Relaxed point defects in SSe5 (C2)

Each is one defect in a periodic cell, named by the atoms that it adds and removes. Nearby atoms may have rearranged, and its site needn't be the most stable one. Unless it was free, the lattice is the bulk crystal's, which may come from another functional.

One Se vacancy (S21Se104, charge +2), loosely relaxed in r2SCAN+rVV10:
125
Lattice="3.7466 10.7721 0.0104 -7.4932 8.6177 -0.0207 0.024 4.3088 29.5468" pbc="T T T"
S 0.094 5.141 0.044
S -3.686 11.591 0.072
S 0.97 12.421 1.336
S -2.975 6.142 1.383
S -6.775 8.302 1.376
S -2.855 14.703 1.417
S 0.751 3.839 1.506
S 0.826 8.244 1.451
S -2.873 10.347 1.482
Se -4.597 6.136 2.948
Se -0.737 8.143 3.048
Se -4.457 14.519 2.981
Se -0.838 3.868 3.08
Se -4.475 10.151 3.065
Se 2.953 10.289 3.055
Se -3.789 7.594 4.585
Se 0.017 0.991 4.734
Se 0.101 5.312 4.741
Se 0.06 9.624 4.714
Se -3.621 11.634 4.737
Se -3.724 16.023 4.672
Se 0.169 14.625 5.124
Se 0.918 3.821 6.423
Se -2.948 5.871 6.356
Se 0.984 8.167 6.364
Se 0.856 12.807 6.423
Se -2.935 14.572 6.401
Se -2.926 18.896 6.402
Se -2.852 10.197 6.454
Se -0.717 8.046 8.021
Se -0.757 3.895 8.127
Se -4.601 10.23 8.089
Se 2.84 10.356 8.072
Se -0.847 12.526 8.067
Se -4.638 14.579 8.062
Se -0.96 16.694 8.092
Se -3.691 7.325 9.702
Se -0.037 9.577 9.728
Se -3.724 11.694 9.749
Se -3.74 16.069 9.734
Se -3.77 20.404 9.75
Se 0.118 5.323 9.828
Se 0.002 13.908 9.817
Se -2.871 5.891 11.425
Se 0.872 8.168 11.417
Se -2.906 10.201 11.425
Se -2.915 14.583 11.411
Se -2.923 18.905 11.406
Se -6.6 12.404 11.464
Se 0.829 12.396 11.455
Se -0.837 3.81 13.127
Se -0.834 8.103 13.091
Se -4.612 10.223 13.097
Se 2.891 10.293 13.12
Se -0.894 12.406 13.114
Se -4.613 14.621 13.09
Se -0.853 16.714 13.09
Se 0.008 5.282 14.804
Se -3.732 7.405 14.752
Se -0.012 9.588 14.769
Se -3.773 11.714 14.76
Se -0.026 13.875 14.785
Se -3.734 16.073 14.775
Se -3.746 20.377 14.781
Se -2.896 5.933 16.434
Se 0.858 8.122 16.441
Se -2.919 10.255 16.442
Se -2.919 14.569 16.439
Se -2.887 18.894 16.442
Se -6.653 12.418 16.455
Se 0.814 12.402 16.461
Se -0.878 3.8 18.135
Se -0.848 8.11 18.114
Se -4.627 10.262 18.114
Se -0.894 12.41 18.137
Se -4.618 14.592 18.12
Se -0.863 16.72 18.109
Se -4.594 18.883 18.113
Se -0.031 5.279 19.805
Se -3.756 7.425 19.767
Se -0.003 9.584 19.788
Se -3.788 11.747 19.785
Se -0.039 13.882 19.811
Se -3.747 16.048 19.801
Se -3.766 20.361 19.794
Se -2.915 10.276 21.446
Se 0.843 16.728 21.448
Se -2.888 18.883 21.45
Se 0.87 8.116 21.455
Se -6.675 12.429 21.458
Se 0.81 12.408 21.485
Se -2.925 14.562 21.476
Se -0.84 8.125 23.127
Se -4.632 10.257 23.109
Se -0.868 16.717 23.117
Se -4.579 18.868 23.137
Se -0.887 12.415 23.168
Se -4.632 14.579 23.157
Se 2.847 14.555 23.152
Se 0.01 18.224 24.746
Se -0.061 5.306 24.782
Se 0.017 9.579 24.814
Se -3.801 11.736 24.786
Se -0.037 13.893 24.837
Se -3.763 16.033 24.841
Se -3.729 20.334 24.813
Se -2.903 10.276 26.44
Se 0.925 16.81 26.41
Se 0.839 8.108 26.5
Se 0.85 12.425 26.494
Se -6.676 12.52 26.466
Se -2.965 14.552 26.535
Se -2.838 18.862 26.46
S -4.474 10.357 28.036
S -0.648 16.758 28.045
S -0.727 8.293 28.118
S -0.701 12.508 28.107
S 2.96 14.702 28.081
S -4.4 18.94 28.068
S -4.514 14.721 28.159
S -0.104 5.219 29.519
S -3.727 11.646 29.455
S 0.063 13.776 29.54
S 0.218 17.905 29.535
S -3.664 20.204 29.51

One Se vacancy (S21Se104, charge -2), loosely relaxed in r2SCAN+rVV10:
125
Lattice="3.7466 10.7721 0.0104 -7.4932 8.6177 -0.0207 0.024 4.3088 29.5468" pbc="T T T"
S 0.033 0.876 0.013
S -3.76 7.31 0.01
S -0.038 9.468 0.005
S -3.741 11.643 0.014
S -0.002 13.771 0.021
S -3.736 15.951 0.023
S 0.795 12.513 1.447
S 0.758 3.99 1.456
S -3.005 6.045 1.455
S -6.741 8.24 1.455
S 0.697 8.215 1.459
S -3.013 10.391 1.477
S -3.007 14.707 1.499
Se -0.825 3.829 3.045
Se -0.901 8.098 3.041
Se 2.892 10.293 3.047
Se -4.572 5.948 3.061
Se -4.603 10.32 3.068
Se -0.753 12.402 3.08
Se -4.569 14.688 3.101
Se 0.011 0.974 4.731
Se -0.027 9.525 4.749
Se -0.013 5.299 4.754
Se -3.73 7.399 4.755
Se -3.733 11.753 4.769
Se 0.141 13.757 4.786
Se -3.694 16.184 4.768
Se 0.868 3.826 6.418
Se -2.866 5.916 6.416
Se 0.802 8.031 6.418
Se -2.997 10.228 6.449
Se 1.051 12.185 6.49
Se -2.903 14.68 6.459
Se -2.94 18.965 6.489
Se -0.817 3.757 8.094
Se -0.883 8.088 8.096
Se -4.709 10.274 8.104
Se -0.746 12.316 8.056
Se -4.54 14.849 8.139
Se -0.848 16.723 8.087
Se 2.928 10.442 8.181
Se 0.05 13.825 9.692
Se -3.724 16.575 9.713
Se 0.013 5.259 9.753
Se -3.748 7.397 9.753
Se -0.007 9.582 9.75
Se -3.74 11.736 9.758
Se -2.88 14.837 11.307
Se -2.866 5.881 11.413
Se 0.871 8.121 11.406
Se -2.956 10.213 11.395
Se -6.625 12.367 11.369
Se 0.998 12.387 11.386
Se -2.77 19.017 11.359
Se -4.74 10.072 12.977
Se -0.724 12.395 13.029
Se -4.509 14.692 12.984
Se -4.464 18.989 12.977
Se -0.803 3.781 13.077
Se -0.844 8.077 13.076
Se -0.802 16.587 13.087
Se 0.051 5.282 14.743
Se -3.742 7.337 14.746
Se 0 9.579 14.728
Se -3.823 11.664 14.67
Se 0.054 13.875 14.722
Se -3.75 16.179 14.709
Se -3.707 20.374 14.761
Se -2.851 5.918 16.445
Se 0.868 8.14 16.418
Se -2.945 10.284 16.368
Se -6.588 12.444 16.413
Se 0.899 12.393 16.427
Se -2.892 14.669 16.372
Se -2.849 18.89 16.455
Se -0.8 3.799 18.108
Se -0.845 8.12 18.088
Se -4.616 10.25 18.085
Se -0.832 12.419 18.07
Se -4.563 14.604 18.061
Se -0.82 16.695 18.122
Se -4.563 18.884 18.108
Se 0.017 5.283 19.793
Se -3.743 7.411 19.785
Se -0.016 9.601 19.77
Se -3.764 11.744 19.753
Se -0.005 13.879 19.769
Se -3.742 16.075 19.766
Se -3.749 20.364 19.799
Se -2.903 10.291 21.441
Se -2.893 14.596 21.443
Se 0.851 8.144 21.456
Se -6.62 12.434 21.453
Se 0.848 12.418 21.465
Se 0.862 16.722 21.479
Se -2.893 18.892 21.477
Se -0.85 8.124 23.133
Se -4.599 10.27 23.126
Se -0.86 12.424 23.134
Se -4.591 14.59 23.124
Se -0.849 16.72 23.144
Se -4.598 18.889 23.148
Se 2.912 14.572 23.155
Se 0.001 5.282 24.822
Se -0.013 9.602 24.815
Se -3.757 11.747 24.808
Se -0.007 13.896 24.814
Se -3.75 16.065 24.809
Se -0.011 18.201 24.822
Se -3.747 20.358 24.831
Se 0.834 8.139 26.504
Se -2.92 10.279 26.497
Se -6.653 12.44 26.495
Se 0.82 12.436 26.512
Se -2.91 14.599 26.499
Se 0.828 16.74 26.513
Se -2.913 18.891 26.522
S -0.746 8.241 28.09
S -4.497 10.39 28.089
S -0.777 12.552 28.08
S -4.483 14.722 28.094
S 3.014 14.726 28.119
S -0.747 16.854 28.106
S -4.487 19.025 28.116
S -0.001 9.507 29.536

One Se vacancy (S21Se104, charge -4), relaxed in r2SCAN+rVV10:
125
Lattice="3.7466 10.7721 0.0104 -7.4932 8.6177 -0.0207 0.024 4.3088 29.5468" pbc="T T T"
S 0.03 5.155 0
S -3.767 11.602 0
S -3.713 15.903 0.027
S -2.937 6.221 1.42
S -6.722 8.275 1.422
S 0.778 12.485 1.436
S 0.694 3.885 1.468
S 0.755 8.292 1.493
S -3.045 10.351 1.475
S -2.963 14.669 1.497
Se -0.964 3.799 3.018
Se -4.503 6.107 3.027
Se -0.8 12.414 3.019
Se -0.769 8.294 3.126
Se -4.622 10.31 3.081
Se 2.941 10.304 3.057
Se -4.56 14.598 3.078
Se -3.656 7.52 4.741
Se -0.032 13.945 4.704
Se -0.043 1.028 4.756
Se -0.106 5.2 4.757
Se 0.109 9.774 4.809
Se -3.723 11.761 4.759
Se -3.674 16.021 4.762
Se 0.559 3.723 6.446
Se -2.857 5.966 6.409
Se 0.885 8.192 6.435
Se -2.866 10.331 6.448
Se -2.795 14.53 6.407
Se -2.861 18.938 6.378
Se 0.35 12.699 6.672
Se -4.565 14.548 8.025
Se -1.397 3.495 8.067
Se -0.787 8.221 8.11
Se -4.61 10.303 8.081
Se 2.921 10.276 8.061
Se -0.802 16.799 8.082
Se 0.009 13.296 9.453
Se -0.229 5.075 9.657
Se -3.668 7.466 9.745
Se -3.715 11.778 9.724
Se -3.719 16.026 9.689
Se -3.763 20.359 9.727
Se 0.055 9.743 9.774
Se -2.77 14.579 11.342
Se 0.717 3.766 11.355
Se -2.838 5.929 11.377
Se 0.85 8.179 11.398
Se -2.88 10.344 11.427
Se -2.829 18.883 11.391
Se 0.854 12.383 11.459
Se -4.482 14.547 13.032
Se -0.956 3.754 13.078
Se -0.834 8.177 13.071
Se -4.619 10.321 13.079
Se -0.854 12.523 13.14
Se -0.782 16.769 13.078
Se -4.512 18.84 13.073
Se -0.056 5.251 14.738
Se -3.724 7.511 14.729
Se -3.695 16.007 14.738
Se -3.739 20.356 14.74
Se -0.016 9.652 14.775
Se -3.802 11.769 14.797
Se 0 13.979 14.819
Se -2.855 6.081 16.434
Se 0.806 8.148 16.447
Se -2.833 18.925 16.443
Se -3.02 10.304 16.502
Se -6.763 12.46 16.454
Se 0.865 12.486 16.484
Se -2.852 14.566 16.463
Se -1.051 3.9 18.148
Se -0.863 16.929 18.11
Se -4.544 18.861 18.138
Se -0.839 8.247 18.164
Se -4.75 10.37 18.171
Se -0.772 12.555 18.205
Se -4.54 14.672 18.152
Se -0.04 14.201 19.705
Se -0.078 5.285 19.808
Se -3.801 7.542 19.767
Se 0.101 9.729 19.826
Se -3.78 11.805 19.81
Se -3.623 16.15 19.784
Se -3.901 20.408 19.756
Se 0.919 8.131 21.441
Se -2.921 10.289 21.445
Se -6.718 12.353 21.419
Se -2.632 14.556 21.402
Se 0.91 16.608 21.476
Se 1.283 12.184 21.573
Se -2.676 18.653 21.614
Se -0.58 12.389 23.05
Se -4.411 14.561 23.046
Se -0.794 8.118 23.082
Se -4.616 10.212 23.115
Se 2.833 14.372 23.113
Se -0.732 16.568 23.132
Se -4.394 18.684 23.138
Se -0.047 5.191 24.758
Se 0.012 9.627 24.761
Se -3.766 11.745 24.762
Se 0.075 13.821 24.825
Se -3.652 16.001 24.781
Se 0.05 18.134 24.8
Se -3.714 20.273 24.824
Se -6.674 12.405 26.439
Se 0.866 8.16 26.457
Se -2.904 10.302 26.454
Se -2.872 14.521 26.52
Se 0.887 16.708 26.509
Se -2.847 18.849 26.535
Se 0.88 12.338 26.553
S -0.707 8.264 28.047
S -4.46 10.401 28.067
S -0.716 12.478 28.112
S 3.006 14.643 28.089
S -4.493 14.697 28.062
S -0.705 16.852 28.087
S -4.429 18.957 28.12
S -0.001 5.158 29.51
S -3.729 11.708 29.486
S -0.005 13.784 29.537
S 0.068 18.076 29.543

One Se vacancy (S21Se104, charge -6), loosely relaxed in r2SCAN+rVV10:
125
Lattice="3.7466 10.7721 0.0104 -7.4932 8.6177 -0.0207 0.024 4.3088 29.5468" pbc="T T T"
S -0.2 5.016 0.034
S -3.675 7.357 0.017
S -3.815 11.642 -0.007
S -0.167 13.783 0.056
S -3.611 15.829 0.066
S 0.814 8.299 1.445
S -3.004 6.044 1.479
S -6.709 8.218 1.458
S -2.964 10.545 1.505
S 0.749 12.696 1.488
S -3.001 14.538 1.546
S 0.38 3.83 1.564
Se -0.775 8.198 3
Se 2.89 10.326 3.044
Se -4.591 10.376 3.049
Se -1.416 3.627 3.076
Se -4.556 6.034 3.07
Se -4.666 14.613 3.074
Se -0.075 1.055 4.699
Se -0.232 5.148 4.673
Se -3.652 7.552 4.703
Se -0.08 9.835 4.657
Se -3.785 11.862 4.714
Se -0.231 13.864 4.721
Se -3.746 16.044 4.73
Se 0.749 8.382 6.345
Se 0.69 3.823 6.39
Se -2.762 6.146 6.389
Se -2.908 10.425 6.408
Se 0.556 12.425 6.358
Se -2.875 14.577 6.385
Se -2.861 18.992 6.354
Se -0.939 8.41 8.039
Se -0.985 3.697 8.107
Se -4.66 10.377 8.091
Se 2.997 10.419 8.099
Se -4.692 14.686 8.05
Se -0.741 16.917 8.066
Se -1.007 12.557 8.173
Se -0.389 5.427 9.597
Se -3.719 7.629 9.696
Se -3.767 16.085 9.718
Se 0.016 9.747 9.753
Se -3.904 11.777 9.797
Se -0.014 14.06 9.776
Se -3.617 20.51 9.776
Se -2.396 5.874 11.254
Se 0.836 8.097 11.336
Se 0.872 12.553 11.406
Se -2.957 14.588 11.4
Se -2.732 18.876 11.382
Se -2.783 10.192 11.461
Se -6.439 12.141 11.661
Se -0.818 7.995 13.036
Se -4.681 14.509 13.046
Se -0.568 16.792 12.999
Se -4.502 18.921 12.99
Se -0.78 3.831 13.055
Se -4.387 10.038 13.133
Se -0.822 12.489 13.075
Se 0.024 9.543 14.701
Se -0.048 14.031 14.73
Se -3.824 16.047 14.694
Se -3.731 20.403 14.691
Se -0.007 5.265 14.831
Se -3.624 7.365 14.794
Se -3.697 11.67 14.764
Se 0.897 8.152 16.423
Se 0.849 12.559 16.409
Se -2.923 14.65 16.407
Se -2.934 18.953 16.419
Se -2.794 10.271 16.476
Se -6.706 12.356 16.471
Se 0.761 16.625 16.569
Se -0.778 8.153 18.14
Se -0.855 12.538 18.113
Se -4.593 14.515 18.133
Se -4.688 19.047 18.069
Se -0.87 3.815 18.2
Se -4.458 10.337 18.178
Se -1.008 16.773 18.182
Se -0.025 9.725 19.703
Se -4.011 16.15 19.707
Se 0.071 5.313 19.83
Se -3.761 7.416 19.82
Se -3.579 11.829 19.846
Se -0.055 13.917 19.817
Se -3.748 20.385 19.776
Se 1.349 7.91 21.422
Se -2.669 10.199 21.448
Se -6.552 12.4 21.445
Se -2.908 18.807 21.431
Se 0.986 12.271 21.479
Se 0.792 16.673 21.491
Se -2.658 14.272 21.694
Se -0.537 8.057 23.043
Se -4.423 10.259 23.09
Se -4.454 14.471 23.118
Se 2.97 14.509 23.122
Se -0.929 16.616 23.132
Se -4.59 18.71 23.104
Se -0.626 12.155 23.154
Se 0.019 5.255 24.777
Se 0.132 9.44 24.842
Se -3.628 11.735 24.78
Se 0.085 13.8 24.778
Se -0.041 18.133 24.783
Se -3.726 20.252 24.777
Se -3.742 15.998 24.851
Se -6.599 12.412 26.442
Se -2.837 10.26 26.509
Se 0.932 12.418 26.526
Se -2.868 14.539 26.532
Se 0.792 16.685 26.458
Se -2.875 18.845 26.504
Se 0.79 7.938 26.611
S -0.892 8.08 28.08
S -4.421 10.467 28.083
S -0.647 12.599 28.106
S -4.437 14.6 28.122
S 3.095 14.658 28.094
S -0.771 16.848 28.118
S -4.447 19.005 28.13
S 0.107 5.136 29.541
S 0.094 13.877 29.54

One Se vacancy (S21Se104, charge +1, atomic moments summing to 0.6 μB), loosely relaxed in r2SCAN+rVV10:
125
Lattice="3.7466 10.7721 0.0104 -7.4932 8.6177 -0.0207 0.024 4.3088 29.5468" pbc="T T T"
S 0.06 9.485 0.009
S -3.724 11.584 0.038
S 0.009 13.674 0.044
S 0.092 5.151 0.051
S -2.965 6.134 1.372
S -6.753 8.293 1.381
S -2.904 14.65 1.447
S 0.74 3.848 1.513
S 0.828 8.243 1.461
S -2.875 10.372 1.458
S 0.587 12.572 1.55
Se -4.589 6.11 2.929
Se -0.755 8.145 3.035
Se -4.462 10.143 3.047
Se 2.934 10.311 3.018
Se -4.515 14.521 2.995
Se -0.856 3.881 3.078
Se -3.802 7.58 4.561
Se 0.013 0.997 4.709
Se 0.079 5.32 4.747
Se 0.027 9.628 4.705
Se -3.608 11.628 4.721
Se -3.746 16.033 4.667
Se 0.175 14.62 5.101
Se -2.952 5.856 6.35
Se 0.92 3.829 6.417
Se 0.963 8.188 6.357
Se -2.843 10.188 6.437
Se 0.864 12.8 6.402
Se -2.943 14.582 6.387
Se -2.928 18.904 6.379
Se -0.731 8.046 8.015
Se -0.84 12.513 8.046
Se -4.639 14.578 8.05
Se -0.752 3.884 8.122
Se -4.593 10.233 8.069
Se 2.845 10.358 8.056
Se -0.965 16.693 8.079
Se -3.69 7.32 9.69
Se -0.048 9.579 9.72
Se -3.719 11.692 9.736
Se -3.746 16.067 9.724
Se -3.761 20.402 9.737
Se 0.117 5.315 9.822
Se 0.003 13.897 9.796
Se -2.873 5.89 11.42
Se 0.866 8.172 11.409
Se -2.898 10.198 11.411
Se 0.841 12.393 11.439
Se -2.912 14.586 11.403
Se -2.921 18.902 11.397
Se -6.593 12.403 11.462
Se -0.828 3.807 13.125
Se -0.831 8.108 13.091
Se -4.599 10.223 13.086
Se 2.899 10.298 13.117
Se -0.877 12.411 13.1
Se -4.607 14.624 13.083
Se -0.851 16.717 13.089
Se 0.02 5.278 14.801
Se -3.723 7.403 14.754
Se -0.002 9.589 14.771
Se -3.758 11.711 14.752
Se -0.012 13.877 14.775
Se -3.729 16.072 14.771
Se -3.726 20.372 14.78
Se -2.891 5.929 16.44
Se 0.857 8.12 16.447
Se -2.903 10.252 16.436
Se 0.837 12.404 16.45
Se -2.911 14.569 16.438
Se -2.882 18.885 16.447
Se -6.635 12.415 16.453
Se -0.856 3.802 18.132
Se -0.849 8.115 18.119
Se -4.606 10.264 18.11
Se -0.867 12.415 18.125
Se -4.611 14.592 18.114
Se -0.854 16.721 18.117
Se -4.591 18.889 18.115
Se -0.01 5.278 19.806
Se -3.747 7.421 19.782
Se 0.004 9.587 19.795
Se -3.755 11.745 19.779
Se -0.008 13.879 19.806
Se -3.743 16.049 19.797
Se -3.744 20.357 19.797
Se -2.896 10.272 21.449
Se 0.856 8.116 21.474
Se -6.651 12.418 21.455
Se 0.846 12.405 21.482
Se -2.911 14.565 21.473
Se 0.848 16.723 21.472
Se -2.886 18.876 21.464
Se -0.849 8.125 23.147
Se -4.608 10.266 23.114
Se -4.621 14.571 23.142
Se -0.86 16.716 23.139
Se -4.585 18.868 23.142
Se -0.853 12.414 23.161
Se 2.881 14.559 23.151
Se -0.03 5.284 24.806
Se 0.017 9.582 24.833
Se -3.761 11.747 24.782
Se 0.006 13.884 24.838
Se -3.764 16.032 24.83
Se -0.017 18.225 24.79
Se -3.726 20.332 24.821
Se -2.878 10.287 26.446
Se 0.827 8.109 26.528
Se 0.869 12.417 26.511
Se -6.661 12.455 26.47
Se -2.918 14.561 26.511
Se 0.87 16.794 26.481
Se -2.852 18.854 26.482
S -4.462 10.362 28.026
S -0.739 8.295 28.133
S -0.689 12.538 28.116
S -4.485 14.675 28.114
S 2.981 14.693 28.073
S -0.706 16.734 28.063
S -4.418 18.948 28.083
S -0.061 5.204 29.508
S -3.721 11.647 29.451
S -3.651 20.19 29.533

One Se vacancy (S21Se104, charge -1, atomic moments summing to 0.6 μB), loosely relaxed in r2SCAN+rVV10:
125
Lattice="3.7466 10.7721 0.0104 -7.4932 8.6177 -0.0207 0.024 4.3088 29.5468" pbc="T T T"
S 0.025 0.871 0.023
S -3.763 7.301 0.011
S -0.035 9.486 0.002
S -3.738 11.638 0.011
S -0.007 13.772 0.016
S -3.736 15.949 0.015
S 0.77 3.98 1.455
S -2.996 6.046 1.456
S -6.739 8.242 1.468
S 0.735 8.25 1.456
S -3.009 10.39 1.477
S 0.785 12.527 1.455
S -3.003 14.701 1.482
Se -0.805 3.831 3.049
Se -0.849 8.105 3.046
Se -4.567 5.929 3.057
Se -4.598 10.315 3.066
Se 2.907 10.318 3.08
Se -0.779 12.416 3.072
Se -4.579 14.651 3.073
Se -3.725 7.39 4.741
Se -0.023 9.562 4.749
Se -3.718 16.135 4.743
Se 0.01 1.004 4.751
Se 0.014 5.282 4.762
Se -3.734 11.758 4.761
Se 0.113 13.803 4.778
Se 0.888 3.809 6.429
Se -2.855 5.918 6.406
Se 0.843 8.101 6.423
Se -2.972 10.238 6.438
Se -2.88 14.633 6.409
Se 0.965 12.304 6.461
Se -2.93 18.908 6.476
Se -0.797 3.754 8.103
Se -0.866 8.103 8.087
Se -4.678 10.283 8.106
Se -0.811 12.387 8.063
Se -4.537 14.717 8.091
Se -0.832 16.702 8.075
Se 3.082 10.406 8.263
Se -3.734 7.398 9.732
Se -0.004 9.59 9.743
Se -3.734 11.745 9.743
Se 0.036 13.86 9.719
Se -3.714 16.322 9.733
Se 0.031 5.267 9.75
Se -2.971 19.03 11.242
Se -2.874 5.923 11.406
Se 0.863 8.125 11.405
Se -2.916 10.24 11.39
Se -6.623 12.378 11.376
Se 0.966 12.406 11.376
Se -2.888 14.706 11.366
Se -4.68 10.157 13
Se -0.751 12.39 13.032
Se -4.557 14.646 13.032
Se -4.484 18.926 12.989
Se -0.812 3.796 13.076
Se -0.839 8.105 13.085
Se -0.835 16.689 13.078
Se 0.039 5.283 14.749
Se -3.735 7.388 14.747
Se 0.016 9.588 14.749
Se -3.805 11.669 14.679
Se 0.032 13.871 14.726
Se -3.743 16.12 14.734
Se -3.706 20.394 14.75
Se -2.878 5.931 16.434
Se 0.868 8.133 16.435
Se -2.926 10.274 16.385
Se -6.608 12.445 16.423
Se 0.892 12.417 16.424
Se -2.902 14.609 16.398
Se -2.867 18.915 16.431
Se -0.815 3.813 18.121
Se -0.843 8.123 18.103
Se -4.61 10.257 18.092
Se -0.832 12.41 18.078
Se -4.582 14.59 18.084
Se -0.84 16.717 18.115
Se -4.571 18.901 18.102
Se 0.016 5.286 19.805
Se -3.746 7.419 19.781
Se -0.002 9.597 19.784
Se -3.75 11.738 19.761
Se -0.01 13.882 19.771
Se -3.74 16.066 19.769
Se -3.741 20.37 19.794
Se -2.895 10.278 21.446
Se -2.895 14.591 21.447
Se 0.856 8.131 21.463
Se -6.624 12.431 21.458
Se 0.847 12.426 21.461
Se 0.852 16.722 21.471
Se -2.896 18.891 21.471
Se -0.85 8.119 23.134
Se -4.598 10.27 23.123
Se -0.862 12.426 23.13
Se -4.594 14.589 23.124
Se -0.857 16.723 23.139
Se -4.6 18.897 23.143
Se 2.907 14.58 23.157
Se 0.003 5.285 24.825
Se -0.013 9.599 24.812
Se -3.755 11.743 24.805
Se -0.011 13.899 24.808
Se -3.752 16.065 24.804
Se -0.012 18.202 24.814
Se -3.746 20.366 24.822
Se 0.839 8.142 26.501
Se -2.916 10.278 26.495
Se -6.654 12.44 26.499
Se 0.82 12.442 26.507
Se -2.912 14.599 26.493
Se 0.831 16.743 26.506
Se -2.916 18.895 26.51
S -0.738 8.241 28.091
S -4.493 10.381 28.088
S -0.768 12.556 28.086
S -4.482 14.718 28.092
S 3.012 14.722 28.125
S -0.745 16.852 28.099
S -4.487 19.026 28.105
S 0.006 9.503 29.539

One S vacancy (S20Se105, charge -2), loosely relaxed in r2SCAN+rVV10:
125
Lattice="3.7466 10.7721 0.0104 -7.4932 8.6177 -0.0207 0.024 4.3088 29.5468" pbc="T T T"
S 0.029 5.111 0.004
S -3.711 7.238 0.006
S -0.1 9.44 0.017
S -3.84 11.538 0.002
S 0.907 12.467 1.433
S -2.945 14.89 1.377
S 0.774 3.85 1.455
S -2.933 5.98 1.454
S 0.708 8.224 1.459
S -6.435 8.44 1.466
S -3.198 10.273 1.467
Se 3.174 10.397 2.915
Se -4.502 5.864 3.043
Se -4.858 10.08 2.983
Se -0.728 12.376 2.972
Se -4.482 14.719 2.966
Se -0.781 3.794 3.063
Se -0.857 8.096 3.06
Se -3.731 16.258 4.644
Se 0.075 5.294 4.715
Se -3.74 7.382 4.714
Se 0.017 9.588 4.696
Se -3.779 11.667 4.676
Se 0.05 13.836 4.683
Se 0.047 0.958 4.782
Se -2.884 14.725 6.332
Se 0.955 3.844 6.397
Se -2.829 5.926 6.393
Se 0.899 8.145 6.375
Se -2.936 10.26 6.352
Se 0.897 12.375 6.386
Se -2.831 18.853 6.458
Se -0.818 8.107 8.04
Se -0.844 12.406 8.027
Se -4.535 14.651 8.022
Se -0.769 3.813 8.058
Se -4.608 10.261 8.062
Se 2.933 10.259 8.115
Se -0.785 16.685 8.076
Se 0.04 5.296 9.742
Se -3.711 7.402 9.744
Se -0.01 9.599 9.72
Se -3.751 11.768 9.715
Se 0.007 13.862 9.717
Se -3.702 16.105 9.74
Se -3.741 20.371 9.768
Se -2.859 5.936 11.422
Se 0.867 8.15 11.407
Se -2.888 10.307 11.393
Se -6.6 12.443 11.401
Se 0.851 12.403 11.416
Se -2.861 14.605 11.402
Se -2.877 18.908 11.443
Se -0.816 3.799 13.086
Se -0.842 8.128 13.077
Se -4.582 10.292 13.077
Se 2.909 10.278 13.132
Se -0.854 12.42 13.089
Se -4.563 14.603 13.075
Se -0.831 16.716 13.092
Se 0.014 5.289 14.757
Se -3.744 7.428 14.757
Se -0.009 9.598 14.767
Se -3.738 11.762 14.761
Se 0.009 13.885 14.769
Se -3.726 16.07 14.765
Se -3.732 20.36 14.793
Se -2.895 5.961 16.437
Se 0.844 8.125 16.443
Se -2.907 10.278 16.441
Se -6.62 12.446 16.419
Se -2.879 14.593 16.443
Se 0.838 12.417 16.459
Se -2.889 18.879 16.466
Se -0.831 3.832 18.11
Se -0.863 8.121 18.113
Se -4.612 10.294 18.113
Se -0.883 12.433 18.118
Se -4.579 14.611 18.122
Se -0.846 16.74 18.125
Se -4.596 18.888 18.134
Se 0.033 5.295 19.784
Se -3.739 7.444 19.782
Se -0.024 9.606 19.795
Se -3.754 11.752 19.804
Se -0.014 13.886 19.805
Se -3.723 16.057 19.819
Se -3.744 20.368 19.802
Se -6.655 12.414 21.435
Se 0.888 16.729 21.448
Se 0.822 8.155 21.482
Se -2.93 10.263 21.488
Se 0.785 12.392 21.491
Se -2.915 14.553 21.489
Se -2.893 18.917 21.507
Se 2.848 14.576 23.106
Se -0.892 8.143 23.156
Se -4.641 10.296 23.155
Se -0.923 12.419 23.16
Se -4.632 14.577 23.152
Se -0.788 16.699 23.152
Se -4.561 18.997 23.181
Se -0.011 5.258 24.787
Se -0.016 9.606 24.834
Se -0.022 13.886 24.845
Se -3.763 16.035 24.837
Se 0.058 18.098 24.83
Se -3.782 11.723 24.858
Se -3.737 20.563 24.871
Se 0.856 8.13 26.5
Se -2.885 10.226 26.49
Se 0.781 12.401 26.522
Se -3.037 14.535 26.538
Se 1.126 16.523 26.539
Se -2.926 19.031 26.522
Se -6.904 12.48 26.632
S -0.548 16.703 28.037
S -0.703 8.158 28.107
S -4.452 10.331 28.091
S -0.807 12.495 28.099
S -4.646 14.618 28.092
S 2.783 15.008 28.122
S -4.465 19.205 28.117
S 0.11 17.97 29.493
S -3.704 20.514 29.527
